Relaxed structures: Pm-3m AuZn(111) on P-3m1 HfTe2(0001)

3 cells of AuZn(111) on 4 of HfTe2(0001), with [11-2] along [11-20]; the film is strained by +3.1% and +3.1% in the plane and −1.8% along its normal. The learned potential PET-MAD placed the film on the substrate, for up to three pairs of terminations. DFT then relaxed up to 6 Å on each side of the interface, with the rest of the substrate held and the rest of the film rigid, and the same atoms of each slab alone.

The interface (21 Au, 8 Hf, 16 Te and 21 Zn atoms), relaxed in r2SCAN+rVV10:
66
Lattice="7.9281 0 0 -3.9641 6.8659 0 0 0 38.4" pbc="T T F"
Te 1.979 1.141 7.394
Te 5.943 1.141 7.394
Te -0.003 4.574 7.394
Te 3.961 4.574 7.394
Hf 1.978 3.424 9.148
Hf 5.942 3.424 9.148
Hf -0.004 6.857 9.148
Hf 3.96 6.857 9.148
Te -0.004 2.288 10.896
Te 3.96 2.288 10.896
Te -1.986 5.721 10.896
Te 1.978 5.721 10.896
Te 1.983 1.134 14.158
Te 5.943 1.134 14.169
Te 0.001 4.57 14.165
Te 3.964 4.572 14.166
Hf 7.918 0.01 15.894
Hf 1.973 3.423 15.889
Hf 5.933 3.434 15.898
Hf -0.024 6.862 15.896
Te 1.962 5.726 17.644
Te -0.003 2.326 17.663
Te 3.957 2.268 17.671
Te -2.036 5.716 17.665
Au 4.518 1.145 20.335
Au 4.65 5.647 20.337
Au 0.567 3.298 20.377
Zn 1.932 5.679 20.512
Zn 1.941 1.117 20.86
Zn 5.912 3.397 20.855
Au 7.178 1.052 21.504
Au 3.257 3.531 21.529
Au -0.608 5.754 21.525
Zn 4.898 1.681 22.807
Zn 0.946 3.988 22.797
Zn -3.027 6.27 22.805
Au 2.272 1.655 23.586
Au -1.703 3.954 23.576
Au 2.252 6.189 23.6
Zn -0.397 1.615 24.345
Zn 3.587 3.899 24.369
Zn -0.398 6.201 24.374
Au 4.881 1.502 25.362
Au 0.917 3.791 25.362
Au -3.047 6.08 25.362
Zn 2.239 1.502 26.252
Zn -1.726 3.791 26.252
Zn 2.239 6.08 26.252
Au -0.499 1.507 27.217
Au 3.466 3.796 27.217
Au -0.499 6.084 27.217
Zn 4.764 1.516 28.139
Zn 0.8 3.804 28.139
Zn -3.164 6.093 28.139
Au 2.063 1.515 28.74
Au -1.901 3.804 28.74
Au 2.063 6.093 28.74
Au 5.905 1.516 30.727
Au 1.941 3.804 30.727
Au -2.023 6.093 30.727
Zn 0.581 1.514 30.987
Zn 4.545 3.803 30.987
Zn 0.581 6.092 30.987
Zn 3.313 1.514 31.067
Zn -0.651 3.802 31.067
Zn 3.313 6.091 31.067

The strained slab of Pm-3m AuZn(111) alone (21 Au and 21 Zn atoms), relaxed in r2SCAN+rVV10:
42
Lattice="7.9281 0 0 -3.9641 6.8659 0 0 0 24" pbc="T T F"
Au 4.472 0.947 6.686
Au 0.512 3.239 6.69
Au 4.476 5.523 6.686
Zn 1.863 0.999 6.931
Zn 5.829 3.286 6.931
Zn 1.864 5.574 6.929
Au 7.151 1.015 7.651
Au 3.19 3.305 7.665
Au -0.778 5.596 7.666
Zn 4.966 1.77 9.07
Zn 1 4.066 9.071
Zn -2.971 6.353 9.07
Au 2.292 1.693 9.853
Au -1.671 3.98 9.853
Au 2.295 6.276 9.852
Zn -0.358 1.686 10.608
Zn 3.605 3.975 10.594
Zn -0.358 6.263 10.595
Au 4.911 1.609 11.613
Au 0.947 3.897 11.613
Au -3.017 6.186 11.613
Zn 2.268 1.609 12.503
Zn -1.696 3.897 12.503
Zn 2.268 6.186 12.503
Au -0.469 1.613 13.468
Au 3.495 3.902 13.468
Au -0.469 6.19 13.468
Zn 4.794 1.622 14.389
Zn 0.829 3.911 14.389
Zn -3.135 6.199 14.389
Au 2.093 1.622 14.991
Au -1.871 3.91 14.991
Au 2.093 6.199 14.991
Au 5.935 1.622 16.977
Au 1.971 3.911 16.977
Au -1.993 6.199 16.977
Zn 0.611 1.621 17.238
Zn 4.575 3.91 17.238
Zn 0.611 6.198 17.238
Zn 3.343 1.62 17.318
Zn -0.621 3.908 17.318
Zn 3.343 6.197 17.318

The interface (21 Au, 8 Hf, 16 Te and 21 Zn atoms), relaxed in r2SCAN+rVV10:
66
Lattice="7.9281 0 0 -3.9641 6.8659 0 0 0 38.4" pbc="T T F"
Te 1.979 1.141 7.328
Te 5.943 1.141 7.328
Te -0.003 4.574 7.328
Te 3.961 4.574 7.328
Hf 1.978 3.424 9.082
Hf 5.942 3.424 9.082
Hf -0.004 6.857 9.082
Hf 3.96 6.857 9.082
Te -0.004 2.288 10.83
Te 3.96 2.288 10.83
Te -1.986 5.721 10.83
Te 1.978 5.721 10.83
Te 3.958 4.623 14.048
Te 1.98 1.17 14.079
Te 5.937 1.17 14.077
Te 0.002 4.62 14.062
Hf 3.94 0.035 15.817
Hf 7.907 0.03 15.804
Hf -2.009 3.493 15.775
Hf 1.983 3.479 15.784
Te -0.03 2.356 17.492
Te 3.965 2.337 17.578
Te 1.942 5.743 17.587
Te -2.016 5.78 17.592
Zn -0.13 2.642 20.322
Zn 1.198 0.393 20.447
Zn 5.111 2.697 20.377
Zn 1.21 5.032 20.355
Au -1.42 4.898 20.633
Au 2.515 2.617 20.722
Au 6.513 0.371 20.789
Zn 3.818 4.912 21.238
Zn 3.828 0.308 21.268
Au 5.37 1.882 22.948
Au 1.514 4.179 22.918
Au -2.484 6.403 22.937
Zn -1.115 4.155 23.292
Zn 2.778 1.928 23.481
Zn 2.825 6.538 23.513
Au 0.157 1.945 24.095
Au 0.149 6.468 24.134
Au 4.162 4.238 24.206
Zn 1.807 0.258 25.401
Zn 5.771 2.547 25.401
Zn 1.807 4.835 25.401
Au 7.092 0.258 26.291
Au 3.128 2.547 26.291
Au -0.836 4.835 26.291
Zn 4.443 0.26 27.275
Zn 0.479 2.549 27.275
Zn 4.443 4.837 27.275
Au 1.799 0.255 28.098
Au 5.763 2.543 28.098
Au 1.799 4.832 28.098
Zn 7.083 0.256 28.819
Zn 3.119 2.545 28.819
Zn -0.845 4.834 28.819
Au 4.466 0.261 30.068
Au 0.502 2.55 30.068
Au 4.466 4.838 30.068
Zn 1.824 0.265 30.887
Zn 5.788 2.554 30.887
Zn 1.824 4.842 30.887
Au 7.112 0.264 31.313
Au 3.148 2.552 31.313
Au -0.816 4.841 31.313

The strained slab of Pm-3m AuZn(111) alone (21 Au and 21 Zn atoms), relaxed in r2SCAN+rVV10:
42
Lattice="7.9281 0 0 -3.9641 6.8659 0 0 0 24" pbc="T T F"
Zn 4.526 0.82 6.659
Zn 1.93 0.9 6.653
Zn 0.562 3.108 6.659
Zn 5.894 3.188 6.653
Zn 4.526 5.397 6.66
Zn 1.93 5.477 6.652
Au 7.191 0.859 6.833
Au 3.227 3.147 6.831
Au -0.737 5.436 6.832
Au 1.277 4.355 8.95
Au 5.245 2.065 8.95
Au -2.687 6.644 8.951
Zn 2.617 2.095 9.472
Zn -1.348 4.385 9.475
Zn 2.618 6.673 9.477
Au 0.033 2.196 10.47
Au 3.992 4.475 10.453
Au 0.03 6.769 10.461
Zn 1.456 0.082 11.436
Zn 5.42 2.371 11.436
Zn 1.456 4.66 11.436
Au 6.741 0.082 12.326
Au 2.777 2.371 12.326
Au -1.187 4.66 12.326
Zn 4.092 0.084 13.31
Zn 0.128 2.373 13.31
Zn 4.092 4.661 13.31
Au 1.448 0.079 14.134
Au 5.412 2.368 14.134
Au 1.448 4.656 14.134
Zn 6.732 0.081 14.854
Zn 2.768 2.369 14.854
Zn -1.196 4.658 14.854
Au 4.115 0.085 16.103
Au 0.151 2.374 16.103
Au 4.115 4.662 16.103
Zn 1.473 0.089 16.922
Zn 5.437 2.378 16.922
Zn 1.473 4.667 16.922
Au 6.761 0.088 17.348
Au 2.797 2.377 17.348
Au -1.167 4.665 17.348
